Relaxed structures: Fm-3m ScAs(100) on Pm-3m FeCo(110)

3 cells of ScAs(100) on 4 of FeCo(110), with [001] along [001]; the film is strained by +3.4% and −2.5% in the plane and +0.0% along its normal. The learned potential PET-MAD placed the film on the substrate, for up to three pairs of terminations. DFT then relaxed up to 6 Å on each side of the interface, with the rest of the substrate held and the rest of the film rigid, and the same atoms of each slab alone.

The interface (15 As, 24 Co, 24 Fe and 15 Sc atoms), relaxed in r2SCAN+rVV10:
78
Lattice="-5.6559 0 0 -2.8279 -7.9986 0 0 0 38.4" pbc="T T F"
Fe -5.656 -5.999 7.576
Fe -2.828 -5.999 7.576
Co -4.242 -3.999 7.576
Co -1.414 -3.999 7.576
Fe -5.656 -2 7.576
Fe -2.828 -2 7.576
Co -4.242 0 7.576
Co -1.414 0 7.576
Co -7.07 -5.999 9.576
Co -4.242 -5.999 9.576
Fe -5.656 -3.999 9.576
Fe -2.828 -3.999 9.576
Co -4.242 -2 9.576
Co -1.414 -2 9.576
Fe -2.828 0 9.576
Fe 0 0 9.576
Fe -5.656 -5.999 11.575
Fe -2.828 -5.999 11.575
Co -4.242 -3.999 11.575
Co -1.414 -3.999 11.575
Fe -5.656 -2 11.575
Fe -2.828 -2 11.575
Co -4.242 0 11.575
Co -1.414 0 11.575
Fe -5.654 -7.993 13.573
Fe -2.83 -7.995 13.572
Co -7.069 -5.996 13.576
Co -4.242 -5.999 13.576
Fe -5.658 -4.002 13.574
Fe -2.826 -4 13.572
Co -4.242 -1.998 13.559
Co -1.414 -1.998 13.554
Fe -5.682 -1.999 15.54
Fe -2.802 -2.001 15.54
Co -7.07 -7.993 15.558
Co -4.242 -7.995 15.592
Fe -5.656 -5.999 15.591
Fe -2.828 -5.999 15.591
Co -7.07 -4.004 15.593
Co -4.242 -4.006 15.56
Co -4.242 -1.999 17.344
Co -7.069 -5.989 17.532
Co -4.244 -6.009 17.531
Fe -5.632 -3.974 17.608
Fe -2.854 -3.971 17.606
Co -1.414 -1.998 17.563
Fe -5.63 -0.026 17.603
Fe -2.854 -0.025 17.606
As -7.072 -7.307 19.696
As -4.247 -4.704 19.697
Sc -4.249 -2.006 19.908
Sc -4.248 -7.382 20.049
As -1.421 -2.008 19.952
Sc -7.072 -4.631 20.053
As -4.247 -2.007 22.623
Sc -7.074 -7.342 22.661
As -4.246 -7.327 22.677
As -7.075 -4.685 22.678
Sc -4.247 -4.671 22.662
Sc -1.419 -2.007 22.653
As -7.075 -7.339 25.374
Sc -4.247 -7.339 25.374
Sc -7.075 -4.673 25.374
As -4.247 -4.673 25.374
Sc -4.247 -2.007 25.374
As -1.419 -2.007 25.374
Sc -7.074 -7.338 28.111
As -4.25 -7.338 28.086
As -7.078 -4.671 28.086
Sc -4.246 -4.671 28.111
As -4.25 -2.005 28.086
Sc -1.418 -2.005 28.111
Sc -4.25 -7.334 30.72
Sc -7.078 -4.668 30.72
Sc -4.25 -2.002 30.72
As -7.075 -7.336 30.902
As -4.247 -4.67 30.902
As -1.419 -2.003 30.902

The strained slab of Fm-3m ScAs(100) alone (15 As and 15 Sc atoms), relaxed in r2SCAN+rVV10:
30
Lattice="-5.6559 0 0 -2.8279 -7.9986 0 0 0 25.6" pbc="T T F"
As -7.075 -7.335 7.272
As -4.246 -4.669 7.273
As -1.419 -2.003 7.273
Sc -4.249 -7.331 7.454
Sc -7.08 -4.666 7.454
Sc -4.25 -2.001 7.454
Sc -7.079 -7.338 10.061
As -4.248 -7.337 10.088
As -7.076 -4.671 10.089
Sc -4.247 -4.672 10.061
As -4.248 -2.005 10.088
Sc -1.421 -2.005 10.061
As -7.073 -7.339 12.8
Sc -4.245 -7.339 12.8
Sc -7.073 -4.673 12.8
As -4.245 -4.673 12.8
Sc -4.245 -2.006 12.8
As -1.417 -2.006 12.8
Sc -7.072 -7.337 15.537
As -4.248 -7.337 15.512
As -7.076 -4.671 15.512
Sc -4.244 -4.671 15.537
As -4.248 -2.005 15.512
Sc -1.416 -2.005 15.537
Sc -4.248 -7.333 18.146
Sc -7.076 -4.667 18.146
Sc -4.248 -2.001 18.146
As -7.073 -7.335 18.328
As -4.245 -4.669 18.328
As -1.417 -2.003 18.328
